Relaxed structures from a DFT study of the gas-phase protolysis Ru(dmpd)2 + HCl → Ru(dmpd)Cl + Hdmpd; Hdmpd: 2,4-dimethyl-1,3-pentadiene, dmpd: 2,4-dimethylpentadienyl

They can include metastable forms and fragments. Learned potentials proposed many of the starting structures.

The products' complex (14 C, 1 Cl, 23 H and 1 Ru atoms, singlet), relaxed in ωB97X-D3(BJ):
39
pbc="F F F"
Ru -0.277 -0.52 -0.374
C 1.085 -1.864 0.627
H 1.93 -2.295 0.08
H 0.421 -2.602 1.068
C 1.284 -0.555 1.144
C 2.634 0.118 1.085
H 3.088 0.073 2.089
H 2.562 1.178 0.8
H 3.315 -0.398 0.397
C 0.169 0.221 1.616
H 0.334 1.301 1.706
C -1.134 -0.302 1.752
C -1.422 -1.595 2.491
H -1.715 -1.321 3.52
H -0.562 -2.266 2.57
C -2.285 0.67 1.897
H -2.562 0.781 2.96
H -2.049 1.663 1.5
H -3.17 0.28 1.37
C 0.164 -1.2 -2.401
H -0.77 -1.089 -2.942
H 0.632 -2.181 -2.522
C 1.03 -0.122 -2.126
C 2.524 -0.313 -2.229
H 3.09 0.447 -1.675
H 2.819 -1.312 -1.876
H 2.811 -0.245 -3.291
C 0.538 1.11 -1.596
H 1.298 1.842 -1.302
C -0.815 1.454 -1.268
C -1.888 0.558 -1.444
H -2.817 0.811 -0.928
H -2.033 -0.039 -2.338
C -1.008 2.791 -0.586
H -0.934 3.578 -1.354
H -2.004 2.873 -0.134
H -0.244 2.997 0.178
Cl -1.784 -2.385 -0.492
H -2.253 -2.142 2.027

An intermediate (14 C, 1 Cl, 23 H and 1 Ru atoms, singlet), relaxed in ωB97X-D3(BJ):
39
pbc="F F F"
Ru -0.123 0.011 -0.043
C 1.659 -0.097 1.472
H 2.503 0.599 1.535
H 1.925 -1.072 1.901
C 0.402 0.497 1.977
C 0.465 1.853 2.633
H 0.862 1.742 3.655
H -0.526 2.325 2.695
H 1.146 2.523 2.089
C -0.821 -0.218 2.022
H -1.673 0.301 2.467
C -1.123 -1.44 1.327
C -0.191 -2.119 0.519
H -0.6 -2.876 -0.155
H 0.868 -2.259 0.735
C -2.577 -1.85 1.308
H -2.794 -2.418 2.228
H -3.251 -0.982 1.272
H -2.795 -2.507 0.456
C -1.706 -0.218 -1.437
H -2.278 0.694 -1.609
H -2.349 -1.1 -1.344
C -0.484 -0.452 -2.169
C -0.18 -1.763 -2.85
H 0.85 -2.084 -2.626
H -0.891 -2.542 -2.538
H -0.287 -1.633 -3.94
C 0.567 0.486 -2.073
H 1.539 0.143 -2.443
C 0.605 1.658 -1.224
C -0.534 2.123 -0.528
H -0.346 2.887 0.233
H -1.518 2.184 -0.984
C 1.977 2.253 -0.993
H 2.202 2.962 -1.805
H 2.01 2.814 -0.048
H 2.752 1.47 -0.989
Cl 3.015 -1.478 -1.046
H 1.7 -0.417 0.319

An intermediate (14 C, 1 Cl, 23 H and 1 Ru atoms, singlet), relaxed in ωB97X-D3(BJ):
39
pbc="F F F"
Ru -0.306 -0.413 -0.098
C 1.708 -1.122 0.978
H 2.706 -0.896 0.57
H 1.699 -1.96 1.692
C 1.07 0.126 1.493
C 1.957 1.325 1.674
H 2.637 1.129 2.521
H 1.377 2.23 1.902
H 2.584 1.466 0.776
C -0.254 0.182 1.996
H -0.562 1.159 2.379
C -1.323 -0.77 1.824
C -1.143 -2.005 1.178
H -2.046 -2.556 0.905
H -0.263 -2.626 1.344
C -2.72 -0.319 2.18
H -2.98 -0.721 3.172
H -2.809 0.775 2.222
H -3.451 -0.706 1.457
C -0.949 -1.46 -1.941
H -1.966 -1.111 -2.094
H -0.828 -2.543 -2.037
C 0.195 -0.691 -2.248
C 1.441 -1.386 -2.742
H 2.355 -0.922 -2.335
H 1.408 -2.462 -2.512
H 1.465 -1.284 -3.84
C 0.347 0.693 -1.877
H 1.363 1.094 -1.991
C -0.583 1.466 -1.123
C -1.845 0.898 -0.736
H -2.384 1.466 0.03
H -2.513 0.466 -1.483
C -0.126 2.809 -0.615
H -0.491 3.59 -1.301
H -0.552 3.018 0.378
H 0.97 2.871 -0.569
Cl 3.649 0.774 -1.192
H 1.165 -1.583 0.063
